Relaxed crystal structures

Na2CoH5 (P4/mmm), relaxed in r2SCAN:
{"group": "P4/mmm", "cell": {"a": 5.084, "c": 3.163}, "sites": [["Na", "2e", 0, 0.5, 0.5], ["Co", "1a", 0, 0, 0], ["H", "1b", 0, 0, 0.5], ["H", "4j", 0.2143, 0.2143, 0]]}

Na3HTe (Pm-3m), relaxed in r2SCAN:
{"group": "Pm-3m", "cell": {"a": 4.72}, "sites": [["Te", "1a", 0, 0, 0], ["H", "1b", 0.5, 0.5, 0.5], ["Na", "3c", 0, 0.5, 0.5]]}

Na4SbH (Cmc21), relaxed in r2SCAN:
{"group": "Cmc2_1", "cell": {"a": 5.229, "b": 16.264, "c": 6.502}, "sites": [["Sb", "4a", 0.5, 0.3678, 0.4575], ["H", "4a", 0, 0.4109, -0.0217], ["Na", "4a", 0, 0.2987, 0.2057], ["Na", "4a", 0, 0.3204, 0.7105], ["Na", "4a", 0, 0.4751, 0.2903], ["Na", "4a", 0.5, 0.4259, -0.0304]]}

Na4AsH (Cmc21), relaxed in r2SCAN:
{"group": "Cmc2_1", "cell": {"a": 4.97, "b": 15.829, "c": 6.307}, "sites": [["As", "4a", 0.5, 0.3634, 0.4575], ["H", "4a", 0, 0.4134, -0.0104], ["Na", "4a", 0, 0.2932, 0.2094], ["Na", "4a", 0, 0.3235, 0.7102], ["Na", "4a", 0, 0.4637, 0.3286], ["Na", "4a", 0.5, 0.4287, -0.0133]]}

Na4BiH (Cmc21), relaxed in r2SCAN:
{"group": "Cmc2_1", "cell": {"a": 5.309, "b": 16.412, "c": 6.584}, "sites": [["Bi", "4a", 0.5, 0.3698, 0.4575], ["H", "4a", 0, 0.4099, -0.026], ["Na", "4a", 0, 0.3007, 0.2038], ["Na", "4a", 0, 0.3185, 0.7102], ["Na", "4a", 0, 0.4809, 0.2714], ["Na", "4a", 0.5, 0.4239, -0.0335]]}

Na4AsH (I41/a), relaxed in r2SCAN:
{"group": "I4_1/a", "origin": 2, "cell": {"a": 6.39, "c": 14.272}, "sites": [["H", "4a", 0, 0.25, 0.125], ["As", "4b", 0, 0.25, 0.625], ["Na", "16f", 0.143, -0.0307, 0.2033]]}

Na5Sb2H (Amm2), relaxed in PBEsol:
{"group": "Amm2", "cell": {"a": 9.435, "b": 5.386, "c": 8.925}, "sites": [["Sb", "2a", 0, 0, 0], ["Na", "2a", 0, 0, 0.6616], ["Sb", "2b", 0.5, 0, 0.384], ["H", "2b", 0.5, 0, 0.5794], ["Na", "4c", 0.3329, 0, -0.0308], ["Na", "4c", 0.1671, 0, 0.3277]]}

Na5As2H (Amm2), relaxed in r2SCAN:
{"group": "Amm2", "cell": {"a": 8.934, "b": 5.066, "c": 8.484}, "sites": [["As", "2a", 0, 0, 0], ["Na", "2a", 0, 0, 0.6629], ["As", "2b", 0.5, 0, 0.3696], ["H", "2b", 0.5, 0, 0.551], ["Na", "4c", 0.3345, 0, -0.0232], ["Na", "4c", 0.1679, 0, 0.3281]]}

Na5As2H (R3m), relaxed in PBEsol:
{"group": "R3m", "cell": {"a": 5.008, "c": 24.52}, "sites": [["As", "3a", 0, 0, 0], ["H", "3a", 0, 0, 0.0629], ["As", "3a", 0, 0, 0.4949], ["Na", "3a", 0, 0, 0.1607], ["Na", "3a", 0, 0, 0.3664], ["Na", "3a", 0, 0, 0.6183], ["Na", "3a", 0, 0, 0.7595], ["Na", "3a", 0, 0, 0.8816]]}

Na5As2H (R3m), relaxed in r2SCAN:
{"group": "R3m", "cell": {"a": 5.011, "c": 24.551}, "sites": [["As", "3a", 0, 0, 0], ["H", "3a", 0, 0, 0.0621], ["As", "3a", 0, 0, 0.4953], ["Na", "3a", 0, 0, 0.1596], ["Na", "3a", 0, 0, 0.3674], ["Na", "3a", 0, 0, 0.6183], ["Na", "3a", 0, 0, 0.7605], ["Na", "3a", 0, 0, 0.8819]]}

Na5Sb2H (R3m), relaxed in r2SCAN:
{"group": "R3m", "cell": {"a": 5.322, "c": 25.886}, "sites": [["Sb", "3a", 0, 0, 0], ["H", "3a", 0, 0, 0.0663], ["Sb", "3a", 0, 0, 0.4948], ["Na", "3a", 0, 0, 0.1581], ["Na", "3a", 0, 0, 0.3672], ["Na", "3a", 0, 0, 0.6183], ["Na", "3a", 0, 0, 0.7588], ["Na", "3a", 0, 0, 0.8788]]}

Na5As2H (P4mm), relaxed in PBEsol:
{"group": "P4mm", "cell": {"a": 5.084, "c": 6.828}, "sites": [["As", "1a", 0, 0, 0], ["As", "1b", 0.5, 0.5, 0.4911], ["H", "1b", 0.5, 0.5, 0.7188], ["Na", "1a", 0, 0, 0.4962], ["Na", "2c", 0.5, 0, 0.219], ["Na", "2c", 0.5, 0, 0.7818]]}

Na5Sb2H (P4mm), relaxed in PBEsol:
{"group": "P4mm", "cell": {"a": 5.394, "c": 7.108}, "sites": [["Na", "1a", 0, 0, 0], ["Na", "2c", 0.5, 0, 0.2739], ["Na", "2c", 0.5, 0, 0.7167], ["Sb", "1a", 0, 0, 0.4957], ["Sb", "1b", 0.5, 0.5, 0.0047], ["H", "1b", 0.5, 0.5, 0.7589]]}

Na7As3H2 (I4/mmm), relaxed in PBEsol:
{"group": "I4/mmm", "cell": {"a": 5.01, "c": 20.943}, "sites": [["As", "2a", 0, 0, 0], ["Na", "2b", 0, 0, 0.5], ["As", "4e", 0, 0, 0.3315], ["H", "4e", 0, 0, 0.2573], ["Na", "8g", 0, 0.5, 0.0938], ["Na", "4d", 0, 0.5, 0.25]]}

Na5As2H (P4mm), relaxed in r2SCAN:
{"group": "P4mm", "cell": {"a": 5.085, "c": 6.834}, "sites": [["As", "1a", 0, 0, 0], ["As", "1b", 0.5, 0.5, 0.492], ["H", "1b", 0.5, 0.5, 0.717], ["Na", "1a", 0, 0, 0.4954], ["Na", "2c", 0.5, 0, 0.2185], ["Na", "2c", 0.5, 0, 0.7825]]}

Na5As2H (I41md), relaxed in r2SCAN:
{"group": "I4_1md", "cell": {"a": 7.209, "c": 13.534}, "sites": [["As", "4a", 0, 0, 0.0302], ["As", "4a", 0, 0, 0.5], ["H", "4a", 0, 0, 0.6139], ["Na", "4a", 0, 0, 0.2576], ["Na", "16c", 0.2306, 0.2821, 0.137]]}

Na5As2H (Cmc21), relaxed in r2SCAN:
{"group": "Cmc2_1", "cell": {"a": 5.072, "b": 8.503, "c": 17.395}, "sites": [["As", "4a", 0, 0.0056, 0], ["H", "4a", 0, 0.8446, 0.0406], ["As", "4a", 0, 0.3498, 0.251], ["Na", "4a", 0, 0.6855, 0.2502], ["Na", "4a", 0, 0.0227, 0.1672], ["Na", "4a", 0, 0.0239, 0.3338], ["Na", "4a", 0, 0.3505, 0.0696], ["Na", "4a", 0, 0.3552, 0.4322]]}
